Relaxed surfaces of LaYO2 (R-3m)

Miller indices refer to the conventional cell with roughly a = 3.8 Å, c = 19.5 Å. A slab's termination, or an adsorbate's site, needn't be the most stable one. Unless it was free, the lattice is the bulk crystal's, which may come from another functional.

A (10-11) slab (5 La, 10 O and 5 Y atoms), relaxed in r2SCAN with the first 8 atoms held:
20
Lattice="3.8571 0 0 -1.9285 6.595 0 0 0 30.8225" pbc="T T F"
O 1.929 6.285 12.392
Y 1.929 4.143 12.759
O 1.929 2.002 13.125
La 0 1.128 14.405
O 1.929 0.253 15.684
Y 0 4.707 16.051
O 0 2.566 16.418
La 1.929 1.692 17.697
La 1.929 6.519 7.979
O 0 5.703 8.924
Y 0 3.506 9.467
O 0 1.313 9.741
La 1.929 0.543 11.202
O 0 0.889 19.141
O 1.929 3.128 19.643
Y 1.929 5.317 19.553
O 0 5.088 20.759
La 0 2.448 20.912
O 1.929 1.467 22.073
Y 0 6.129 22.606

A (10-11) slab (10 La, 20 O and 10 Y atoms), relaxed in r2SCAN:
40
Lattice="3.8571 0 0 0 13.19 0 0 0 32.1019" pbc="T T F"
La 0 12.989 7.929
O 1.929 12.294 8.847
Y 0 3.23 9.459
Y 1.929 10.075 9.498
O 0 1.158 9.794
O 1.929 8.065 10.023
La 0 7.12 11.139
La 1.929 0.362 11.217
O 0 4.341 11.255
O 1.929 6.332 12.4
Y 1.929 4.139 12.459
O 0 12.857 12.481
Y 0 10.691 12.759
O 1.929 1.972 12.968
O 0 8.54 13.057
La 0 1.203 14.411
La 1.929 7.678 14.384
O 1.929 0.263 15.633
O 0 6.847 15.66
Y 0 4.707 16.051
Y 1.929 11.302 16.051
O 0 2.568 16.442
O 1.929 9.152 16.469
La 1.929 1.737 17.718
La 0 8.212 17.691
O 0 0.875 19.045
O 1.929 7.443 19.134
Y 0 11.914 19.343
Y 1.929 5.276 19.643
O 0 9.748 19.621
O 1.929 3.083 19.702
O 0 5.074 20.847
La 1.929 9.053 20.885
La 0 2.295 20.963
O 1.929 1.35 22.079
O 0 8.257 22.308
Y 0 6.185 22.643
Y 1.929 12.53 22.604
O 1.929 10.311 23.255
La 0 9.616 24.173

A (01-12) slab (5 La, 10 O and 5 Y atoms), relaxed in r2SCAN:
20
Lattice="3.8571 0 0 0 6.8712 0 0 0 29.6882" pbc="T T F"
O 0 0.275 8.02
Y 0 2.32 8.619
La 1.929 5.886 8.594
O 0 4.408 9.181
O 1.929 6.088 10.938
Y 1.929 1.286 11.685
La 0 4.685 11.679
O 1.929 3.342 12.39
O 0 5.003 14.129
Y 0 0.188 14.844
La 1.929 3.623 14.844
O 0 2.244 15.56
O 1.929 3.905 17.298
La 0 2.562 18.009
Y 1.929 5.961 18.003
O 1.929 1.158 18.751
O 0 2.839 20.507
La 1.929 1.361 21.094
Y 0 4.927 21.069
O 0 0.101 21.668

A (02-21) slab (14 La, 28 O and 14 Y atoms), relaxed in r2SCAN:
56
Lattice="3.8571 0 0 0 26.0965 0 0 0 27.2885" pbc="T T F"
La 0 0.014 8.036
O 0 7.41 8.499
Y 0 9.438 8.483
O 1.929 25.1 8.682
O 1.929 20.732 8.767
Y 1.929 22.832 8.816
La 1.929 6.206 9.335
La 0 19.593 9.597
O 0 0.736 10.133
Y 0 2.924 10.384
O 0 5.073 10.354
O 1.929 13.98 10.376
Y 1.929 16.106 10.442
O 0 10.027 10.506
O 1.929 18.283 10.48
La 0 12.777 11.14
O 1.929 7.27 11.38
La 1.929 25.789 11.357
Y 1.929 9.522 11.606
O 0 20.363 11.804
Y 0 22.561 12.06
O 1.929 11.629 12.17
O 0 24.726 12.343
La 0 6.127 12.636
La 1.929 19.167 12.876
O 0 13.622 13.389
Y 1.929 2.763 13.644
O 1.929 4.988 13.631
Y 0 15.811 13.644
O 1.929 0.538 13.657
O 0 18.001 13.9
La 1.929 12.456 14.412
La 0 25.496 14.653
O 0 6.897 14.945
O 1.929 19.994 15.119
Y 0 9.062 15.229
O 0 11.26 15.484
Y 1.929 22.101 15.683
La 1.929 5.833 15.931
O 1.929 24.353 15.909
La 0 18.846 16.149
O 1.929 13.34 16.808
Y 1.929 15.517 16.846
O 0 21.596 16.782
O 0 0.454 16.934
Y 0 2.602 16.905
O 1.929 17.642 16.913
O 0 4.79 17.155
La 0 12.029 17.692
La 1.929 25.417 17.954
Y 1.929 8.791 18.473
O 1.929 10.891 18.522
O 1.929 6.523 18.606
Y 0 22.185 18.806
O 0 24.213 18.79
La 0 5.513 19.253

A (11-23) slab (14 La, 28 O and 14 Y atoms), relaxed in r2SCAN:
56
Lattice="6.8712 0 0 2.1651 13.1848 0 0 0 28.5822" pbc="T T F"
La 0.177 0.199 7.946
O 1.427 1.961 8.223
Y 3.475 1.763 8.845
Y 4.721 8.294 8.832
O 5.584 1.381 9.194
O 6.616 8.202 9.466
La 7.011 3.446 9.773
O 2.453 12.109 9.782
La 8.114 9.93 9.861
O 1.402 5.285 10.211
O 3.719 9.511 10.245
Y 4.552 11.602 10.503
Y 3.481 5.101 10.643
O 6.64 11.249 11.095
O 5.551 4.707 11.241
La 5.773 0.189 11.517
La 6.931 6.741 11.501
O 7.178 2.193 11.76
O 8.249 8.833 11.854
Y 3.516 8.508 12.321
Y 2.384 1.827 12.401
O 5.524 8.148 13.03
O 4.443 1.517 13.056
La 5.804 3.563 13.395
La 6.868 10.152 13.399
O 8.24 12.192 13.615
O 7.164 5.602 13.683
Y 2.353 5.255 14.291
Y 3.436 11.848 14.291
O 4.413 4.909 14.899
O 5.502 11.503 14.967
La 4.709 0.359 15.183
La 5.774 6.947 15.187
O 7.134 8.994 15.526
O 6.053 2.362 15.553
Y 2.322 8.683 16.181
Y 1.19 2.003 16.261
O 3.328 1.678 16.728
O 4.4 8.317 16.822
La 4.646 3.77 17.081
La 5.805 10.322 17.065
O 6.026 5.803 17.342
O 7.103 12.447 17.487
Y 1.225 5.41 17.939
Y 2.319 12.094 18.079
O 0.987 0.999 18.337
O 3.304 5.226 18.371
La 3.463 0.581 18.721
La 4.566 7.064 18.809
O 4.418 11.586 18.801
O 4.961 2.309 19.116
O 5.993 9.13 19.389
Y 6.856 2.216 19.75
Y 8.102 8.748 19.737
O 3.279 8.55 20.359
La 4.529 10.312 20.636
